Relaxed structures from a DFT study of Cr on Mo's site beside a vacancy of Te in free-standing monolayer 2H-MoTe2

They can include metastable forms and reference structures, such as a clean host or a free molecule. Learned potentials proposed many of the starting structures, and made any amorphous part.

A slab (CrMo35Te71, charge -1, net moment 3 μB), relaxed in r2SCAN+rVV10:
107
Lattice="21.2375 0 0 -10.6187 18.3922 0 0 0 20" pbc="T T F"
Te 3.624 2.024 8.114
Te 17.667 2.015 8.108
Te -1.758 5.118 8.109
Te 1.785 5.143 8.095
Te 8.767 17.343 8.118
Te 7.123 2.042 8.188
Te 10.628 2.044 8.232
Te 14.13 2.035 8.172
Te 8.852 5.121 8.193
Te 12.394 5.117 8.194
Te -3.542 8.196 8.173
Te 3.541 8.218 8.163
Te 7.08 8.187 8.193
Te 10.621 8.189 8.234
Te 14.16 8.18 8.191
Te -5.31 11.245 8.234
Te -1.77 11.241 8.185
Te 1.754 11.245 8.185
Te 5.292 11.242 8.233
Te 8.844 11.257 8.195
Te 12.385 11.263 8.201
Te -7.069 14.313 8.173
Te -3.538 14.305 8.201
Te -0.006 14.299 8.226
Te 3.514 14.298 8.187
Te 7.026 14.275 8.164
Te -8.84 17.437 8.214
Te -5.278 17.37 8.228
Te -1.756 17.364 8.188
Te 1.756 17.36 8.186
Te 5.278 5.122 8.291
Te 15.967 5.088 8.3
Te 0.002 8.133 8.295
Te 10.599 14.362 8.28
Te 5.289 17.369 8.272
Mo 7.14 0.008 10
Mo 14.083 0.032 10.001
Mo 3.612 0.085 10
Mo 17.734 0.063 10.001
Te 0.046 1.931 10.002
Mo 15.912 2.922 10.001
Mo 5.346 2.979 10
Mo 8.848 3.09 10
Mo 12.422 3.083 10
Mo 2.21 3.332 10
Mo 19.077 3.271 10.001
Mo 0.006 5.96 10
Mo 10.623 6.112 10
Mo -3.411 6.204 10
Mo 3.425 6.245 10
Mo 7.12 6.169 10
Mo 14.126 6.16 10
Mo -1.831 9.228 10
Mo 1.832 9.235 10
Mo 5.298 9.172 10
Mo 8.822 9.227 10
Mo 12.419 9.224 10
Mo 15.932 9.165 10
Mo -0.008 12.232 10
Mo 10.607 12.248 10.001
Mo -7.095 12.295 10
Mo -3.507 12.27 10
Mo 3.489 12.278 10
Mo 7.082 12.277 10.001
Mo -5.314 15.296 10
Mo -1.783 15.34 10
Mo 1.78 15.335 10
Mo 5.285 15.254 10.001
Mo 8.684 15.344 10.001
Mo -8.751 15.36 10.001
Cr 10.482 17.759 10.002
Mo 0.004 18.357 10
Te 5.278 5.122 11.708
Te 15.967 5.089 11.7
Te 0.002 8.134 11.705
Te 10.6 14.362 11.722
Te 5.288 17.369 11.73
Te 7.123 2.042 11.811
Te 10.628 2.045 11.768
Te 14.129 2.035 11.829
Te 8.852 5.121 11.807
Te 12.394 5.118 11.806
Te -3.541 8.196 11.827
Te 3.541 8.217 11.836
Te 7.08 8.187 11.807
Te 10.621 8.189 11.765
Te 14.16 8.18 11.809
Te -5.31 11.244 11.766
Te -1.77 11.241 11.815
Te 1.754 11.245 11.815
Te 5.292 11.241 11.767
Te 8.844 11.256 11.806
Te 12.385 11.263 11.8
Te -7.069 14.313 11.828
Te -3.538 14.305 11.799
Te -0.007 14.299 11.774
Te 3.513 14.298 11.814
Te 7.026 14.275 11.838
Te -8.839 17.437 11.788
Te -5.278 17.37 11.772
Te -1.756 17.364 11.812
Te 1.756 17.36 11.815
Te 3.624 2.025 11.886
Te 17.667 2.016 11.894
Te -1.758 5.119 11.892
Te 1.785 5.143 11.905
Te 8.766 17.343 11.885

A slab (CrMo35Te71, charge -1, net moment 1 μB), relaxed in r2SCAN+rVV10:
107
Lattice="21.2375 0 0 -10.6187 18.3922 0 0 0 20" pbc="T T F"
Te 3.625 2.03 8.111
Te 17.663 2.01 8.123
Te -1.765 5.131 8.105
Te 1.784 5.132 8.106
Te 8.745 17.34 8.12
Te 7.126 2.043 8.193
Te 10.628 2.045 8.23
Te 14.132 2.039 8.181
Te 8.855 5.122 8.195
Te 12.394 5.119 8.198
Te -3.544 8.202 8.178
Te 3.541 8.211 8.167
Te 7.081 8.186 8.197
Te 10.621 8.189 8.232
Te 14.159 8.185 8.196
Te -5.309 11.25 8.23
Te -1.769 11.242 8.189
Te 1.756 11.243 8.188
Te 5.292 11.236 8.229
Te 8.845 11.255 8.199
Te 12.386 11.264 8.205
Te -7.069 14.317 8.178
Te -3.536 14.307 8.206
Te -0.005 14.298 8.224
Te 3.515 14.295 8.192
Te 7.03 14.271 8.173
Te -8.832 17.443 8.216
Te -5.271 17.375 8.231
Te -1.75 17.363 8.189
Te 1.756 17.36 8.19
Te 5.281 5.12 8.29
Te 15.963 5.1 8.287
Te 0.004 8.134 8.291
Te 10.606 14.356 8.268
Te 5.273 17.361 8.254
Mo 7.15 0.007 10.002
Mo 14.092 0.023 10.002
Mo 17.695 0.036 10.001
Mo 3.619 0.1 10.001
Te 0.035 1.904 10.001
Mo 5.345 2.98 10.001
Mo 15.912 2.953 10.001
Mo 8.853 3.091 10.002
Mo 12.414 3.082 10.002
Mo 2.195 3.301 10
Mo 19.091 3.29 10
Mo 0.003 5.967 9.999
Mo 10.623 6.118 10.002
Mo -3.43 6.205 10.001
Mo 3.429 6.236 10
Mo 7.12 6.166 10.001
Mo 14.132 6.16 10.002
Mo -1.825 9.225 10.001
Mo 1.83 9.23 10.001
Mo 5.297 9.173 10.002
Mo 8.828 9.224 10.002
Mo 12.413 9.223 10.002
Mo 15.931 9.179 10.002
Mo -0.006 12.235 10.002
Mo -7.089 12.296 10.002
Mo -3.51 12.27 10.002
Mo 3.496 12.272 10.002
Mo 7.075 12.266 10.002
Mo 10.608 12.257 10.002
Mo -5.313 15.303 10.002
Mo -1.776 15.34 10.002
Mo 1.777 15.332 10.002
Mo 5.285 15.266 10.002
Mo 8.708 15.327 10.002
Mo -8.763 15.355 10.002
Cr 10.484 17.695 10.001
Mo 0.006 18.361 10.002
Te 5.281 5.12 11.712
Te 15.963 5.1 11.715
Te 0.004 8.132 11.71
Te 10.606 14.356 11.737
Te 5.274 17.361 11.749
Te 7.125 2.043 11.81
Te 10.628 2.045 11.774
Te 14.133 2.039 11.822
Te 8.854 5.122 11.808
Te 12.394 5.119 11.806
Te -3.543 8.202 11.825
Te 3.541 8.211 11.835
Te 7.08 8.186 11.806
Te 10.621 8.189 11.772
Te 14.159 8.184 11.808
Te -5.309 11.25 11.774
Te -1.768 11.241 11.814
Te 1.756 11.242 11.814
Te 5.291 11.236 11.775
Te 8.845 11.255 11.806
Te 12.386 11.264 11.799
Te -7.069 14.318 11.826
Te -3.536 14.307 11.798
Te -0.005 14.298 11.78
Te 3.515 14.295 11.811
Te 7.03 14.272 11.831
Te -8.832 17.445 11.787
Te -5.272 17.376 11.773
Te -1.75 17.364 11.815
Te 1.757 17.36 11.813
Te 3.624 2.031 11.891
Te 17.664 2.011 11.878
Te -1.764 5.13 11.895
Te 1.783 5.131 11.893
Te 8.745 17.342 11.883

A slab (CrMo35Te71, charge -1, net moment 5 μB), relaxed in r2SCAN+rVV10:
107
Lattice="21.2375 0 0 -10.6187 18.3922 0 0 0 20" pbc="T T F"
Te -1.767 5.178 8.091
Te 1.766 5.177 8.092
Te 3.566 2.002 8.163
Te 7.093 2.041 8.198
Te 10.618 2.045 8.211
Te 14.144 2.041 8.198
Te 17.673 2.002 8.166
Te 8.843 5.11 8.203
Te 12.393 5.109 8.203
Te -3.546 8.221 8.178
Te 3.545 8.221 8.177
Te 7.076 8.176 8.201
Te 10.618 8.171 8.216
Te 14.16 8.176 8.201
Te -5.301 11.243 8.21
Te 5.299 11.243 8.21
Te 8.845 11.237 8.206
Te 12.391 11.237 8.206
Te -1.765 11.257 8.191
Te 1.763 11.257 8.191
Te -7.065 14.286 8.194
Te -3.533 14.304 8.205
Te -0.001 14.307 8.209
Te 3.53 14.303 8.205
Te 7.062 14.285 8.194
Te 10.618 14.3 8.212
Te 5.261 17.35 8.194
Te -8.788 17.358 8.176
Te -5.264 17.351 8.195
Te -1.758 17.368 8.199
Te 1.757 17.368 8.199
Te 8.783 17.356 8.175
Te 5.266 5.116 8.266
Te 15.969 5.117 8.264
Te 0 8.167 8.277
Te 0 1.88 10.001
Mo 5.318 3.005 10
Mo 15.918 3.007 10
Mo 8.847 3.069 10
Mo 12.389 3.068 10
Mo 2.112 3.37 10
Mo 19.128 3.373 10
Mo -0.001 6.022 10
Mo 7.089 6.148 10
Mo 10.618 6.118 10
Mo 14.147 6.147 10
Mo -3.448 6.228 10
Mo 3.445 6.23 10
Mo -5.307 9.196 10
Mo -1.821 9.241 10
Mo 1.82 9.241 10
Mo 5.305 9.196 10
Mo 8.839 9.198 10
Mo 12.397 9.197 10
Mo -7.069 12.255 10
Mo -3.521 12.267 10
Mo -0.001 12.26 10
Mo 3.519 12.267 10
Mo 7.067 12.255 9.999
Mo 10.618 12.253 9.999
Mo -8.816 15.284 9.999
Mo -5.304 15.315 9.999
Mo -1.767 15.332 10
Mo 1.766 15.331 10
Mo 5.301 15.315 9.999
Mo 8.814 15.282 9.999
Cr 10.615 17.705 9.999
Mo -6.993 18.37 10
Mo -3.511 18.388 10
Mo -0.001 18.385 10
Mo 3.511 18.388 10
Mo 6.99 18.365 10
Te 5.266 5.116 11.735
Te 15.969 5.117 11.736
Te 0 8.167 11.724
Te 3.566 2.002 11.836
Te 7.093 2.041 11.802
Te 10.618 2.045 11.789
Te 14.144 2.041 11.802
Te 17.673 2.001 11.833
Te 8.843 5.11 11.797
Te 12.393 5.109 11.797
Te -3.547 8.221 11.822
Te 3.545 8.221 11.824
Te 7.076 8.176 11.799
Te 10.618 8.171 11.784
Te 14.16 8.176 11.799
Te -5.302 11.243 11.789
Te 5.299 11.243 11.789
Te 8.845 11.237 11.793
Te 12.391 11.237 11.793
Te -1.765 11.257 11.809
Te 1.763 11.257 11.809
Te -7.065 14.286 11.805
Te -3.533 14.304 11.794
Te -0.001 14.307 11.791
Te 3.531 14.304 11.795
Te 7.063 14.285 11.805
Te 10.618 14.3 11.786
Te 5.261 17.35 11.805
Te -8.788 17.358 11.823
Te -5.264 17.351 11.804
Te -1.759 17.368 11.801
Te 1.757 17.368 11.801
Te 8.783 17.355 11.824
Te -1.767 5.178 11.909
Te 1.766 5.177 11.908

A slab (CrMo35Te71, charge -1, net moment 3 μB), relaxed in r2SCAN+rVV10:
107
Lattice="21.2375 0 0 -10.6187 18.3922 0 0 0 20" pbc="T T F"
Te 17.639 2.047 8.141
Te -8.776 17.325 8.132
Te 8.779 17.324 8.127
Te 3.599 2.047 8.151
Te 7.105 2.048 8.243
Te 14.131 2.048 8.236
Te -1.781 5.168 8.154
Te 1.785 5.165 8.16
Te -7.043 14.279 8.226
Te 7.045 14.278 8.221
Te -5.269 17.36 8.246
Te 5.27 17.359 8.239
Te 10.617 2.049 8.281
Te 5.304 5.116 8.293
Te 8.85 5.119 8.273
Te 12.387 5.12 8.27
Te 15.935 5.117 8.288
Te -3.544 8.196 8.254
Te 0.001 8.179 8.293
Te 3.545 8.195 8.256
Te 7.08 8.182 8.273
Te 10.619 8.183 8.295
Te 14.158 8.184 8.27
Te -5.3 11.237 8.287
Te -1.765 11.244 8.264
Te 1.765 11.243 8.264
Te 5.302 11.236 8.286
Te 8.847 11.244 8.267
Te 12.394 11.245 8.268
Te -3.522 14.296 8.26
Te -0.001 14.299 8.279
Te 3.521 14.295 8.256
Te 10.621 14.32 8.27
Te -1.756 17.365 8.254
Te 1.753 17.364 8.25
Te 0.001 1.983 8.493
Cr 10.617 18.071 9.847
Mo 1.923 3.166 9.929
Mo 19.311 3.168 9.923
Mo 3.562 0.038 9.984
Mo 7.111 0.012 10.044
Mo 14.127 0.012 10.036
Mo 17.677 0.038 9.976
Mo 5.313 3.016 10.033
Mo 15.925 3.014 10.024
Mo 0 6.068 10.026
Mo -3.478 6.158 10.04
Mo 3.481 6.158 10.045
Mo -8.774 15.339 10.01
Mo -5.3 15.306 10.043
Mo 5.301 15.305 10.036
Mo 8.774 15.339 10.006
Mo 8.839 3.076 10.064
Mo 12.4 3.076 10.06
Mo 7.092 6.148 10.068
Mo 10.619 6.124 10.074
Mo 14.147 6.147 10.063
Mo -1.793 9.212 10.062
Mo 1.794 9.212 10.063
Mo 5.307 9.183 10.072
Mo 8.836 9.211 10.074
Mo 12.403 9.211 10.073
Mo 15.932 9.183 10.071
Mo 0.001 12.249 10.069
Mo -7.079 12.275 10.062
Mo -3.518 12.267 10.069
Mo 3.52 12.267 10.066
Mo 7.081 12.275 10.06
Mo 10.619 12.26 10.053
Mo -1.772 15.333 10.062
Mo 1.774 15.333 10.059
Mo 0 18.379 10.06
Te -8.885 17.456 11.749
Te 8.882 17.454 11.745
Te 3.488 2.046 11.82
Te 10.621 2.045 11.844
Te 14.168 2.04 11.846
Te 17.749 2.045 11.813
Te -1.743 5.058 11.84
Te 1.742 5.06 11.843
Te 5.278 5.092 11.804
Te 15.961 5.09 11.797
Te 0 8.141 11.809
Te -5.306 11.244 11.85
Te 5.307 11.246 11.848
Te 0.002 14.307 11.85
Te 7.074 14.327 11.85
Te 10.618 14.37 11.779
Te -5.32 17.387 11.8
Te 5.321 17.387 11.791
Te 7.072 2.041 11.853
Te 8.843 5.111 11.868
Te 12.398 5.11 11.865
Te -3.531 8.165 11.864
Te 3.532 8.167 11.867
Te 7.076 8.177 11.873
Te 10.62 8.184 11.856
Te 14.163 8.175 11.871
Te -1.766 11.237 11.871
Te 1.768 11.238 11.87
Te 8.851 11.264 11.86
Te 12.386 11.263 11.861
Te -7.075 14.326 11.854
Te -3.54 14.313 11.857
Te 3.542 14.314 11.853
Te -1.771 17.374 11.858
Te 1.775 17.374 11.854

A slab (CrMo35Te71, charge -1, net moment 5 μB), relaxed in r2SCAN+rVV10:
107
Lattice="21.2375 0 0 -10.6187 18.3922 0 0 0 20" pbc="T T F"
Te -1.781 5.214 8.123
Te -8.722 17.285 8.098
Te 3.584 2.025 8.179
Te 17.608 2.039 8.158
Te 1.769 5.154 8.194
Te -7.036 14.261 8.244
Te 5.253 17.35 8.232
Te 8.785 17.353 8.193
Te 7.101 2.041 8.255
Te 10.609 2.045 8.29
Te 14.119 2.045 8.26
Te 5.285 5.103 8.323
Te 8.84 5.114 8.286
Te 12.378 5.116 8.282
Te 15.934 5.132 8.295
Te -3.547 8.214 8.26
Te 0.006 8.178 8.319
Te 3.543 8.193 8.271
Te 7.073 8.176 8.289
Te 10.61 8.177 8.301
Te 14.152 8.184 8.281
Te -5.294 11.237 8.288
Te -1.757 11.248 8.274
Te 1.773 11.245 8.28
Te 5.305 11.235 8.298
Te 8.843 11.24 8.286
Te 12.392 11.235 8.28
Te -3.514 14.293 8.269
Te 0.007 14.298 8.288
Te 3.534 14.297 8.281
Te 7.067 14.289 8.252
Te 10.63 14.302 8.262
Te -5.258 17.355 8.266
Te -1.75 17.361 8.268
Te 1.754 17.363 8.269
Te -0.045 1.959 8.722
Cr 10.751 17.94 9.87
Mo 3.557 0.005 10.005
Mo 17.606 0.03 10.002
Mo 15.911 3.036 10.039
Mo 1.959 3.175 9.98
Mo 19.191 3.293 9.951
Mo -0.023 6.06 10.049
Mo -3.482 6.18 10.047
Mo -8.788 15.311 10.021
Mo 8.83 15.321 10.029
Mo 7.121 0.009 10.06
Mo 5.312 2.987 10.054
Mo 8.834 3.068 10.077
Mo 12.381 3.071 10.074
Mo 7.084 6.141 10.083
Mo 10.612 6.123 10.085
Mo 14.144 6.146 10.072
Mo 3.463 6.169 10.069
Mo -5.309 9.194 10.078
Mo -1.796 9.221 10.073
Mo 1.803 9.218 10.081
Mo 5.304 9.185 10.089
Mo 8.835 9.204 10.087
Mo 12.391 9.202 10.082
Mo -7.068 12.255 10.072
Mo -3.516 12.265 10.077
Mo 0.006 12.253 10.082
Mo 3.531 12.264 10.083
Mo 7.075 12.272 10.078
Mo 10.622 12.264 10.066
Mo -5.29 15.298 10.054
Mo -1.765 15.328 10.074
Mo 1.773 15.332 10.075
Mo 5.314 15.332 10.056
Mo 0 18.381 10.075
Mo 3.519 18.387 10.057
Te 8.892 17.489 11.735
Te 17.713 2.028 11.842
Te 5.267 5.081 11.814
Te 15.957 5.108 11.812
Te -0.001 8.148 11.82
Te 10.635 14.347 11.817
Te -8.841 17.396 11.813
Te -5.306 17.373 11.815
Te 5.304 17.377 11.845
Te 3.5 2.017 11.856
Te 7.076 2.033 11.874
Te 10.613 2.043 11.863
Te 14.158 2.043 11.855
Te -1.768 5.102 11.902
Te 1.731 5.068 11.878
Te 8.837 5.106 11.88
Te 12.391 5.11 11.875
Te -3.539 8.182 11.875
Te 3.533 8.173 11.892
Te 7.073 8.172 11.887
Te 10.614 8.178 11.871
Te 14.158 8.176 11.876
Te -5.299 11.242 11.865
Te -1.762 11.242 11.882
Te 1.772 11.244 11.887
Te 5.31 11.245 11.871
Te 8.852 11.258 11.871
Te 12.388 11.251 11.869
Te -7.067 14.305 11.857
Te -3.532 14.306 11.869
Te 0.006 14.306 11.867
Te 3.551 14.316 11.863
Te 7.095 14.335 11.859
Te -1.764 17.367 11.873
Te 1.772 17.373 11.87

A slab (CrMo35Te71, charge -1, net moment 3 μB), relaxed in HSE06:
107
Lattice="21.0747 0 0 -10.5374 18.2512 0 0 0 20" pbc="T T F"
Te 3.596 1.996 8.14
Te 17.528 1.994 8.111
Te -1.742 5.083 8.108
Te 1.774 5.121 8.091
Te 8.687 17.199 8.119
Te 7.07 2.016 8.188
Te 10.547 2.022 8.248
Te 14.015 2.009 8.168
Te 8.782 5.073 8.197
Te 12.299 5.071 8.195
Te -3.511 8.13 8.171
Te 7.027 8.117 8.194
Te 14.051 8.107 8.191
Te 3.516 8.16 8.162
Te -1.753 11.151 8.184
Te 1.742 11.157 8.184
Te 8.778 11.161 8.196
Te 12.293 11.165 8.202
Te -6.999 14.18 8.171
Te -3.504 14.183 8.203
Te -0.004 14.182 8.241
Te 3.485 14.182 8.187
Te 6.967 14.157 8.163
Te -5.22 17.216 8.227
Te -1.74 17.223 8.192
Te 1.738 17.219 8.187
Te -8.741 17.266 8.204
Te 15.849 5.042 8.324
Te 5.233 5.08 8.31
Te 0.002 8.072 8.317
Te 10.54 8.117 8.251
Te -5.263 11.143 8.25
Te 5.252 11.15 8.251
Te 10.519 14.242 8.295
Te 5.236 17.227 8.282
Mo 3.606 0.035 9.999
Mo 7.094 0.001 10
Mo 13.957 0.031 9.999
Mo 17.585 0.057 9.999
Te 0.044 1.934 10.001
Mo 5.319 2.943 10
Mo 15.778 2.871 9.999
Mo 8.771 3.061 10
Mo 12.338 3.058 10
Mo 2.188 3.341 10
Mo 18.913 3.259 10
Mo 0.006 5.899 10
Mo 10.542 6.044 10
Mo 7.073 6.122 10
Mo 14.006 6.113 10
Mo -3.364 6.166 9.999
Mo 3.388 6.214 10
Mo 5.261 9.084 10
Mo 12.336 9.148 9.999
Mo 15.812 9.068 9.999
Mo -1.831 9.165 10
Mo 1.833 9.174 10
Mo 8.746 9.154 9.999
Mo -0.006 12.119 9.999
Mo 10.527 12.133 9.999
Mo -3.465 12.171 9.999
Mo 3.451 12.186 9.999
Mo 7.039 12.181 9.999
Mo 14.033 12.188 9.999
Mo 5.238 15.12 9.999
Mo -8.658 15.211 9.999
Mo -5.263 15.159 9.999
Mo -1.775 15.218 9.999
Mo 1.777 15.217 9.999
Mo 8.602 15.216 9.999
Cr 10.428 17.601 9.999
Mo 0.005 18.199 10
Te 15.849 5.042 11.675
Te 5.233 5.08 11.69
Te 0.002 8.072 11.682
Te 10.54 8.117 11.748
Te -5.263 11.143 11.748
Te 5.253 11.15 11.748
Te 10.519 14.242 11.702
Te 5.236 17.227 11.716
Te 7.07 2.015 11.811
Te 10.547 2.022 11.751
Te 14.015 2.009 11.831
Te 8.783 5.073 11.803
Te 12.299 5.071 11.804
Te -3.511 8.13 11.828
Te 7.028 8.117 11.805
Te 14.051 8.108 11.808
Te 3.516 8.16 11.837
Te -1.753 11.151 11.815
Te 1.742 11.158 11.815
Te 8.778 11.162 11.802
Te 12.292 11.165 11.796
Te -6.999 14.181 11.827
Te -3.504 14.183 11.796
Te -0.004 14.182 11.758
Te 3.485 14.182 11.811
Te 6.967 14.157 11.835
Te -5.22 17.216 11.772
Te -1.74 17.223 11.807
Te 1.739 17.219 11.812
Te -8.741 17.265 11.794
Te 3.596 1.995 11.86
Te 17.527 1.994 11.888
Te -1.743 5.083 11.892
Te 1.774 5.122 11.909
Te 8.686 17.199 11.879

A slab (CrMo35Te71, charge -1, net moment 1 μB), relaxed in HSE06:
107
Lattice="21.0747 0 0 -10.5374 18.2512 0 0 0 20" pbc="T T F"
Te 3.597 2.002 8.136
Te 17.517 1.987 8.134
Te -1.751 5.099 8.103
Te 1.772 5.112 8.103
Te 8.657 17.194 8.125
Te 7.073 2.016 8.194
Te 10.545 2.024 8.239
Te 14.018 2.016 8.182
Te 8.783 5.074 8.2
Te 12.297 5.073 8.201
Te -3.516 8.139 8.178
Te 7.027 8.116 8.199
Te 10.538 8.117 8.241
Te 14.049 8.114 8.197
Te 3.515 8.156 8.166
Te 5.25 11.144 8.238
Te -5.263 11.151 8.238
Te -1.752 11.152 8.188
Te 1.744 11.157 8.188
Te 8.778 11.159 8.201
Te 12.293 11.166 8.208
Te -7.002 14.188 8.181
Te -3.503 14.186 8.207
Te -0.002 14.182 8.233
Te 3.488 14.18 8.194
Te 6.973 14.153 8.177
Te -5.208 17.221 8.222
Te -1.731 17.222 8.191
Te 1.739 17.22 8.191
Te -8.735 17.278 8.211
Te 5.233 5.078 8.306
Te 15.841 5.059 8.299
Te 0.004 8.073 8.308
Te 10.527 14.23 8.268
Te 5.216 17.218 8.252
Mo 3.623 0.045 9.999
Mo 13.974 0.016 9.999
Mo 17.53 0.019 9.998
Te 0.037 1.902 10.001
Mo 5.316 2.947 10
Mo 15.778 2.924 9.999
Mo 8.779 3.06 10
Mo 12.321 3.055 10
Mo 2.174 3.314 10
Mo 18.935 3.283 9.999
Mo 0.001 5.912 10
Mo 7.068 6.118 10.001
Mo 10.54 6.057 10
Mo 14.018 6.111 10
Mo -3.396 6.165 9.999
Mo 3.392 6.207 10
Mo 5.259 9.092 10
Mo 8.755 9.148 10
Mo 12.322 9.144 9.999
Mo 15.808 9.092 9.999
Mo -1.82 9.161 9.999
Mo 1.828 9.17 10
Mo -0.004 12.129 9.999
Mo -7.031 12.186 9.999
Mo -3.473 12.169 9.999
Mo 3.464 12.177 9.999
Mo 7.024 12.164 9.999
Mo 10.528 12.15 9.999
Mo 5.238 15.144 9.998
Mo -8.689 15.204 9.998
Mo -5.261 15.172 9.999
Mo -1.763 15.216 9.999
Mo 1.769 15.212 9.999
Mo 8.646 15.189 9.998
Cr 10.425 17.536 9.998
Mo -3.434 18.247 10
Mo 0.007 18.21 10
Te 5.233 5.078 11.695
Te 15.842 5.059 11.7
Te 0.004 8.073 11.691
Te 10.527 14.231 11.728
Te 5.217 17.218 11.745
Te 7.072 2.016 11.806
Te 10.545 2.023 11.761
Te 14.018 2.016 11.817
Te 8.783 5.074 11.801
Te 12.297 5.073 11.799
Te -3.516 8.139 11.821
Te 7.027 8.116 11.801
Te 10.538 8.117 11.759
Te 14.049 8.114 11.802
Te 3.515 8.156 11.834
Te 5.251 11.145 11.76
Te -5.263 11.151 11.76
Te -1.753 11.152 11.81
Te 1.744 11.158 11.811
Te 8.778 11.16 11.797
Te 12.293 11.166 11.79
Te -7.003 14.189 11.816
Te -3.503 14.186 11.791
Te -0.002 14.182 11.766
Te 3.489 14.18 11.804
Te 6.974 14.153 11.819
Te -5.209 17.221 11.776
Te -1.731 17.222 11.808
Te 1.74 17.22 11.807
Te -8.735 17.277 11.785
Te 3.597 2.001 11.864
Te 17.517 1.986 11.864
Te -1.751 5.099 11.896
Te 1.771 5.113 11.897
Te 8.657 17.194 11.871

A slab (CrMo35Te71, charge -1, net moment 5 μB), relaxed in HSE06:
107
Lattice="21.0747 0 0 -10.5374 18.2512 0 0 0 20" pbc="T T F"
Te -1.757 5.133 8.093
Te 1.752 5.153 8.094
Te 3.547 1.971 8.179
Te 7.047 2.011 8.197
Te 10.534 2.025 8.221
Te 14.029 2.023 8.208
Te 17.521 1.985 8.174
Te 8.767 5.065 8.211
Te 12.29 5.068 8.212
Te -3.52 8.148 8.188
Te 7.018 8.108 8.206
Te 10.529 8.105 8.228
Te 14.044 8.111 8.207
Te 3.517 8.17 8.173
Te -5.255 11.145 8.221
Te 8.773 11.148 8.214
Te 12.295 11.146 8.217
Te -1.747 11.161 8.196
Te 1.752 11.173 8.195
Te 5.258 11.152 8.223
Te -6.993 14.158 8.198
Te -3.495 14.18 8.213
Te 0.004 14.19 8.219
Te 3.504 14.191 8.213
Te 6.999 14.168 8.196
Te 10.54 14.19 8.233
Te -8.69 17.193 8.169
Te -5.202 17.198 8.195
Te -1.736 17.226 8.207
Te 1.744 17.23 8.206
Te 5.21 17.21 8.198
Te 8.695 17.215 8.196
Te 5.212 5.068 8.292
Te 15.833 5.082 8.264
Te 0.005 8.103 8.291
Te 0.024 1.881 9.999
Mo 5.297 2.952 10
Mo 8.775 3.038 10.001
Mo 12.291 3.042 10.001
Mo 15.785 3 10.001
Mo 18.981 3.344 10
Mo 2.121 3.371 9.999
Mo -0.011 5.967 10
Mo 7.035 6.102 10.001
Mo 10.529 6.065 10.002
Mo 14.034 6.1 10.001
Mo -3.436 6.161 10
Mo 3.397 6.213 10
Mo 5.262 9.117 10.001
Mo 8.762 9.126 10.002
Mo 12.299 9.122 10.002
Mo 15.804 9.112 10.001
Mo -1.807 9.165 10.001
Mo 1.818 9.181 10.001
Mo -7.009 12.15 10.002
Mo -3.484 12.16 10.002
Mo 0.002 12.156 10.001
Mo 3.49 12.174 10.002
Mo 7.011 12.16 10.002
Mo 10.533 12.15 10.002
Mo -8.719 15.142 10.002
Mo -5.249 15.179 10.002
Mo -1.748 15.206 10.002
Mo 1.757 15.212 10.002
Mo 5.259 15.198 10.002
Mo 8.724 15.151 10.002
Cr 10.569 17.554 10.001
Mo -6.904 18.191 10.001
Mo -3.469 18.239 10.001
Mo 0.006 18.238 10.002
Mo 3.484 18.24 10.002
Mo 6.91 18.229 10.001
Te 5.211 5.068 11.709
Te 15.833 5.082 11.738
Te 0.005 8.102 11.71
Te 3.547 1.971 11.822
Te 7.046 2.011 11.805
Te 10.534 2.025 11.782
Te 14.03 2.023 11.795
Te 17.522 1.986 11.827
Te 8.767 5.064 11.792
Te 12.29 5.068 11.791
Te -3.519 8.147 11.813
Te 7.018 8.108 11.797
Te 10.529 8.105 11.776
Te 14.044 8.111 11.796
Te 3.516 8.169 11.828
Te -5.255 11.144 11.782
Te 8.773 11.148 11.79
Te 12.295 11.146 11.787
Te -1.747 11.16 11.806
Te 1.752 11.172 11.808
Te 5.257 11.151 11.781
Te -6.993 14.159 11.805
Te -3.495 14.18 11.79
Te 0.004 14.19 11.784
Te 3.504 14.191 11.791
Te 7 14.168 11.808
Te 10.54 14.19 11.771
Te -8.69 17.194 11.833
Te -5.202 17.199 11.808
Te -1.736 17.226 11.796
Te 1.744 17.23 11.798
Te 5.21 17.21 11.805
Te 8.696 17.216 11.806
Te -1.757 5.133 11.907
Te 1.752 5.153 11.906
